Relaxed structures from a DFT study of tailed-C7 adsorbed on Ru(0001)

They can include metastable forms and reference structures, such as a clean host or a free molecule. Learned potentials proposed many of the starting structures, and made any amorphous part.

A slab (C7Ru64), relaxed in rev-vdW-DF2 with the first 32 atoms held:
71
Lattice="10.8425 0 0 -5.4212 9.3898 0 0 0 22.5" pbc="T T F"
Ru 0 1.565 6
Ru 2.711 1.565 6
Ru 5.421 1.565 6
Ru 8.132 1.565 6
Ru -1.355 3.912 6
Ru 1.355 3.912 6
Ru 4.066 3.912 6
Ru 6.777 3.912 6
Ru -2.711 6.26 6
Ru 0 6.26 6
Ru 2.711 6.26 6
Ru 5.421 6.26 6
Ru -4.066 8.607 6
Ru -1.355 8.607 6
Ru 1.355 8.607 6
Ru 4.066 8.607 6
Ru 1.355 0.783 8.138
Ru 4.066 0.783 8.138
Ru 6.777 0.783 8.138
Ru 9.487 0.783 8.138
Ru 0 3.13 8.138
Ru 2.711 3.13 8.138
Ru 5.421 3.13 8.138
Ru 8.132 3.13 8.138
Ru -1.355 5.477 8.138
Ru 1.355 5.477 8.138
Ru 4.066 5.477 8.138
Ru 6.777 5.477 8.138
Ru -2.711 7.825 8.138
Ru 0 7.825 8.138
Ru 2.711 7.825 8.138
Ru 5.421 7.825 8.138
Ru 2.664 1.596 10.24
Ru 1.34 3.916 10.242
Ru -2.712 6.217 10.238
Ru -1.319 8.599 10.222
Ru 0.004 1.55 10.259
Ru 5.446 1.57 10.264
Ru 8.128 1.565 10.264
Ru -1.347 3.897 10.271
Ru 4.08 3.911 10.298
Ru 6.791 3.891 10.257
Ru -0.003 6.26 10.264
Ru 2.712 6.252 10.273
Ru 5.426 6.267 10.288
Ru -4.066 8.61 10.261
Ru 1.359 8.606 10.312
Ru 4.087 8.597 10.283
Ru 4.034 0.838 12.335
Ru 9.446 0.777 12.339
Ru -0.018 3.118 12.329
Ru 8.163 3.113 12.328
Ru -1.365 5.431 12.318
Ru 6.769 5.413 12.319
Ru 1.343 5.489 12.325
Ru 4.073 5.516 12.342
Ru -2.629 7.71 12.273
Ru 2.759 7.808 12.343
Ru 5.463 3.181 12.435
Ru 2.728 3.274 12.399
Ru -0.007 7.781 12.449
Ru 6.788 0.706 12.462
Ru 1.266 0.799 12.486
Ru 5.468 7.807 12.48
C -3.784 8.391 13.701
C 5.304 0.551 14.004
C 2.526 1.131 14.026
C 4.865 1.951 14.008
C 3.436 2.205 13.998
C -1.088 8.832 13.978
C -2.572 9.102 14.202

A slab (C7Ru64), relaxed in rev-vdW-DF2 with the first 32 atoms held:
71
Lattice="10.8425 0 0 -5.4212 9.3898 0 0 0 22.5" pbc="T T F"
Ru 0 1.565 6
Ru 2.711 1.565 6
Ru 5.421 1.565 6
Ru 8.132 1.565 6
Ru -1.355 3.912 6
Ru 1.355 3.912 6
Ru 4.066 3.912 6
Ru 6.777 3.912 6
Ru -2.711 6.26 6
Ru 0 6.26 6
Ru 2.711 6.26 6
Ru 5.421 6.26 6
Ru -4.066 8.607 6
Ru -1.355 8.607 6
Ru 1.355 8.607 6
Ru 4.066 8.607 6
Ru 1.355 0.783 8.138
Ru 4.066 0.783 8.138
Ru 6.777 0.783 8.138
Ru 9.487 0.783 8.138
Ru 0 3.13 8.138
Ru 2.711 3.13 8.138
Ru 5.421 3.13 8.138
Ru 8.132 3.13 8.138
Ru -1.355 5.477 8.138
Ru 1.355 5.477 8.138
Ru 4.066 5.477 8.138
Ru 6.777 5.477 8.138
Ru -2.711 7.825 8.138
Ru 0 7.825 8.138
Ru 2.711 7.825 8.138
Ru 5.421 7.825 8.138
Ru 2.708 1.511 10.217
Ru 1.344 3.919 10.238
Ru 4.111 3.942 10.217
Ru 0 1.563 10.312
Ru 5.422 1.565 10.277
Ru 8.127 1.565 10.282
Ru -1.327 3.91 10.279
Ru 6.793 3.908 10.253
Ru 0.016 6.237 10.278
Ru -2.708 6.259 10.273
Ru 2.712 6.261 10.312
Ru 5.419 6.264 10.262
Ru -4.07 8.606 10.261
Ru -1.343 8.596 10.253
Ru 1.353 8.612 10.282
Ru 4.069 8.606 10.278
Ru 2.762 3.099 12.243
Ru 9.438 0.774 12.344
Ru 8.179 3.154 12.329
Ru -1.37 5.487 12.321
Ru 6.792 5.489 12.316
Ru -2.713 7.807 12.316
Ru 0.003 7.773 12.329
Ru 5.412 7.83 12.325
Ru 2.694 7.872 12.344
Ru 4.003 0.667 12.393
Ru 6.735 0.807 12.448
Ru 5.49 3.244 12.391
Ru 1.291 0.722 12.452
Ru -0.069 3.118 12.457
Ru 1.332 5.543 12.457
Ru 4.087 5.563 12.453
C 5.332 1.621 13.681
C 1.517 3.812 13.842
C 2.806 1.648 13.897
C 1.559 2.349 13.884
C 4.037 3.796 13.895
C 2.799 4.516 13.883
C 4.144 2.308 14.158

A slab (C7Ru64), relaxed in rev-vdW-DF2 with the first 32 atoms held:
71
Lattice="10.8425 0 0 -5.4212 9.3898 0 0 0 22.5" pbc="T T F"
Ru 0 1.565 6
Ru 2.711 1.565 6
Ru 5.421 1.565 6
Ru 8.132 1.565 6
Ru -1.355 3.912 6
Ru 1.355 3.912 6
Ru 4.066 3.912 6
Ru 6.777 3.912 6
Ru -2.711 6.26 6
Ru 0 6.26 6
Ru 2.711 6.26 6
Ru 5.421 6.26 6
Ru -4.066 8.607 6
Ru -1.355 8.607 6
Ru 1.355 8.607 6
Ru 4.066 8.607 6
Ru 1.355 0.783 8.138
Ru 4.066 0.783 8.138
Ru 6.777 0.783 8.138
Ru 9.487 0.783 8.138
Ru 0 3.13 8.138
Ru 2.711 3.13 8.138
Ru 5.421 3.13 8.138
Ru 8.132 3.13 8.138
Ru -1.355 5.477 8.138
Ru 1.355 5.477 8.138
Ru 4.066 5.477 8.138
Ru 6.777 5.477 8.138
Ru -2.711 7.825 8.138
Ru 0 7.825 8.138
Ru 2.711 7.825 8.138
Ru 5.421 7.825 8.138
Ru -0.013 1.568 10.245
Ru 2.715 1.601 10.219
Ru 5.444 1.573 10.245
Ru -2.704 6.204 10.211
Ru -4.124 8.603 10.204
Ru -1.288 8.605 10.204
Ru 8.139 1.549 10.295
Ru -1.364 3.911 10.291
Ru 1.373 3.907 10.296
Ru 4.059 3.908 10.296
Ru 6.792 3.912 10.289
Ru 0.005 6.258 10.324
Ru 2.716 6.252 10.288
Ru 5.423 6.256 10.322
Ru 1.369 8.594 10.286
Ru 4.064 8.593 10.285
Ru -2.708 7.843 12.142
Ru 1.329 0.769 12.269
Ru 4.099 0.775 12.263
Ru 6.791 0.795 12.336
Ru 9.479 0.795 12.339
Ru -0.033 3.148 12.344
Ru 8.134 3.068 12.348
Ru 5.456 3.15 12.345
Ru 6.73 5.45 12.44
Ru -1.311 5.451 12.442
Ru 1.353 5.47 12.364
Ru 4.069 5.465 12.369
Ru 2.709 7.807 12.353
Ru 2.714 3.074 12.522
Ru 0.006 7.822 12.501
Ru 5.423 7.822 12.497
C -2.712 6.337 13.596
C 2.716 1.347 14.103
C -3.972 8.488 14.06
C -1.446 8.485 14.053
C 1.553 0.5 14.204
C 3.873 0.496 14.199
C -2.711 7.686 14.209

A slab (C7Ru64), relaxed in rev-vdW-DF2 with the first 32 atoms held:
71
Lattice="10.8425 0 0 -5.4212 9.3898 0 0 0 22.5" pbc="T T F"
Ru 0 1.565 6
Ru 2.711 1.565 6
Ru 5.421 1.565 6
Ru 8.132 1.565 6
Ru -1.355 3.912 6
Ru 1.355 3.912 6
Ru 4.066 3.912 6
Ru 6.777 3.912 6
Ru -2.711 6.26 6
Ru 0 6.26 6
Ru 2.711 6.26 6
Ru 5.421 6.26 6
Ru -4.066 8.607 6
Ru -1.355 8.607 6
Ru 1.355 8.607 6
Ru 4.066 8.607 6
Ru 1.355 0.783 8.138
Ru 4.066 0.783 8.138
Ru 6.777 0.783 8.138
Ru 9.487 0.783 8.138
Ru 0 3.13 8.138
Ru 2.711 3.13 8.138
Ru 5.421 3.13 8.138
Ru 8.132 3.13 8.138
Ru -1.355 5.477 8.138
Ru 1.355 5.477 8.138
Ru 4.066 5.477 8.138
Ru 6.777 5.477 8.138
Ru -2.711 7.825 8.138
Ru 0 7.825 8.138
Ru 2.711 7.825 8.138
Ru 5.421 7.825 8.138
Ru 4.055 3.893 10.222
Ru 6.808 3.952 10.221
Ru 2.681 6.265 10.244
Ru 1.338 8.602 10.241
Ru 0.013 1.56 10.274
Ru 2.716 1.553 10.262
Ru 5.419 1.558 10.265
Ru 8.14 1.556 10.26
Ru -1.346 3.911 10.265
Ru 1.371 3.91 10.286
Ru -2.71 6.273 10.259
Ru 0 6.272 10.271
Ru 5.445 6.262 10.265
Ru -4.055 8.598 10.268
Ru -1.353 8.618 10.288
Ru 4.08 8.592 10.293
Ru 6.806 0.738 12.31
Ru 1.311 0.756 12.338
Ru 9.495 0.792 12.332
Ru -0.021 3.124 12.34
Ru 5.513 3.054 12.299
Ru 8.141 3.109 12.313
Ru -1.392 5.464 12.328
Ru -2.702 7.813 12.335
Ru -0.025 7.848 12.334
Ru 4.096 0.838 12.444
Ru 1.199 5.444 12.419
Ru 6.768 5.399 12.443
Ru 3.989 5.462 12.369
Ru 2.73 7.934 12.411
Ru 5.442 7.842 12.453
Ru 2.624 3.02 12.569
C 4.369 2.611 13.787
C 5.357 5.157 14.046
C 2.485 5.722 13.986
C 4.841 6.526 14.01
C 3.411 6.83 13.997
C 2.969 4.401 14.055
C 4.375 4.028 14.247

A slab (C7Ru64), relaxed in rev-vdW-DF2 with the first 32 atoms held:
71
Lattice="10.8425 0 0 -5.4212 9.3898 0 0 0 22.5" pbc="T T F"
Ru 0 1.565 6
Ru 2.711 1.565 6
Ru 5.421 1.565 6
Ru 8.132 1.565 6
Ru -1.355 3.912 6
Ru 1.355 3.912 6
Ru 4.066 3.912 6
Ru 6.777 3.912 6
Ru -2.711 6.26 6
Ru 0 6.26 6
Ru 2.711 6.26 6
Ru 5.421 6.26 6
Ru -4.066 8.607 6
Ru -1.355 8.607 6
Ru 1.355 8.607 6
Ru 4.066 8.607 6
Ru 1.355 0.783 8.138
Ru 4.066 0.783 8.138
Ru 6.777 0.783 8.138
Ru 9.487 0.783 8.138
Ru 0 3.13 8.138
Ru 2.711 3.13 8.138
Ru 5.421 3.13 8.138
Ru 8.132 3.13 8.138
Ru -1.355 5.477 8.138
Ru 1.355 5.477 8.138
Ru 4.066 5.477 8.138
Ru 6.777 5.477 8.138
Ru -2.711 7.825 8.138
Ru 0 7.825 8.138
Ru 2.711 7.825 8.138
Ru 5.421 7.825 8.138
Ru -1.331 3.895 10.246
Ru 6.769 3.925 10.247
Ru -2.728 6.268 10.247
Ru 0.006 1.55 10.252
Ru 8.14 1.549 10.251
Ru 2.711 1.555 10.272
Ru 5.432 1.562 10.266
Ru 1.357 3.911 10.297
Ru 4.076 3.907 10.283
Ru 0.028 6.264 10.257
Ru 2.722 6.271 10.255
Ru 5.429 6.261 10.257
Ru -4.072 8.601 10.254
Ru -1.351 8.598 10.296
Ru 1.376 8.604 10.258
Ru 4.076 8.605 10.28
Ru 6.764 0.732 12.327
Ru 9.495 0.737 12.334
Ru 1.367 0.779 12.331
Ru 4.06 0.799 12.338
Ru 2.724 3.118 12.334
Ru 5.395 3.133 12.345
Ru 4.067 5.477 12.328
Ru 2.74 7.824 12.327
Ru 5.418 7.81 12.329
Ru 8.124 3.032 12.36
Ru 0.042 3.098 12.433
Ru 1.43 5.442 12.427
Ru 6.726 5.433 12.44
Ru -1.337 5.477 12.384
Ru -2.708 7.914 12.422
Ru 0.013 7.908 12.414
C 0.089 5.491 14.015
C -2.068 6.745 14.002
C -0.611 6.767 14.006
C -0.632 4.254 14.06
C -2.799 5.516 14.053
C 8.035 2.995 14.209
C -2.104 4.229 14.33
